Relaxed surfaces of InGaTe2 (R3m)

Miller indices refer to the conventional cell with roughly a = 4.2 Å, c = 27.0 Å. A slab's termination, or an adsorbate's site, needn't be the most stable one. Unless it was free, the lattice is the bulk crystal's, which may come from another functional.

A (0001) slab (2 Ga, 2 In and 4 Te atoms), relaxed in r2SCAN with the first 4 atoms held:
8
Lattice="4.2106 0 0 -2.1053 3.6465 0 0 0 28.6011" pbc="T T F"
Ga 2.105 1.216 11.226
Te 0 0 12.436
Te 0 2.431 16.165
In 0 0 17.603
Te 0 0 7.174
In 2.105 1.216 8.609
Ga 0 0 20.22
Te 0 2.431 21.43

A (11-20) slab (7 Ga, 7 In and 14 Te atoms), relaxed in r2SCAN:
28
Lattice="7.293 0 0 2.431 8.995 0 0 0 26.9719" pbc="T T F"
Te 4.999 7.692 6.754
Te 2.431 3.998 7.285
In 0.402 0.017 7.639
Ga 7.688 2.644 7.91
In 6.017 8.978 9.059
Ga 3.552 2.611 9.243
Te 8.406 7.451 9.19
Te 5.942 3.92 9.397
Te 4.797 7.568 11.274
Ga 7.197 2.565 11.418
Te 2.349 3.729 11.419
In 9.605 8.924 11.353
Ga 3.546 2.513 13.486
Te 5.969 3.766 13.486
Te 8.436 7.474 13.486
In 5.981 8.897 13.486
Ga 7.197 2.565 15.554
Te 2.349 3.729 15.552
In 9.605 8.924 15.619
Te 4.797 7.568 15.698
Te 5.942 3.92 17.575
Ga 3.552 2.611 17.729
Te 8.406 7.451 17.782
In 6.017 8.978 17.913
Ga 7.688 2.644 19.062
In 0.402 0.017 19.333
Te 2.431 3.998 19.687
Te 4.999 7.692 20.218

A (1 0 -1 10) slab (7 Ga, 7 In and 14 Te atoms), relaxed in r2SCAN with the first 12 atoms held:
28
Lattice="4.2106 0 0 0 15.1214 0 0 0 29.4188" pbc="T T F"
Te 0 3.717 11.508
In 0 12.653 11.693
Ga 2.105 2.02 11.758
Te 2.105 12.774 13.572
Te 2.105 6.648 13.677
In 2.105 0.463 13.862
Ga 0 4.951 13.927
Te 0 0.584 15.741
Te 0 9.579 15.847
In 0 3.394 16.032
Ga 2.105 7.882 16.096
Te 2.105 3.515 17.91
In 0 8.908 6.713
Te 0 13.153 7.177
Ga 2.105 11.532 7.714
Te 2.105 7.216 8.044
Te 2.105 0.843 9.34
In 2.105 9.564 9.526
Ga 0 14.297 9.635
Te 0 9.781 11.372
Ga 0 10.791 18.226
Te 2.105 12.449 18.167
In 2.105 6.363 18.265
Te 0 6.538 20.168
In 0 9.368 20.397
Ga 2.105 12.661 20.885
Te 0 14.024 21.58
Te 2.105 10.229 22.061

A (10-17) slab (6 Ga, 6 In and 12 Te atoms), relaxed in r2SCAN with the first 10 atoms held:
24
Lattice="4.2106 0 0 -2.1053 12.3817 0 0 0 29.4568" pbc="T T F"
Te 0 2.293 11.69
In 0 5.008 12.468
Ga 2.105 9.416 13.318
Te 0 11.13 13.37
Te 2.105 4.799 14.339
In 2.105 7.514 15.117
Te 0 1.254 16.019
Ga 0 11.922 15.967
Te 0 7.305 16.989
In 0 10.02 17.766
In 0 2.163 6.946
Te 2.105 0.282 8.007
Te 0 6.294 8.114
Ga 2.105 4.614 8.372
In 2.105 2.375 9.829
Ga 0 7.001 10.744
Te 2.105 8.693 10.726
Ga 0 2.014 18.584
Te 2.105 3.652 18.83
Te 2.105 9.85 19.675
In 0 0.201 20.441
Ga 2.105 3.342 21.541
Te 2.105 0.733 22.237
Te 0 4.55 22.479
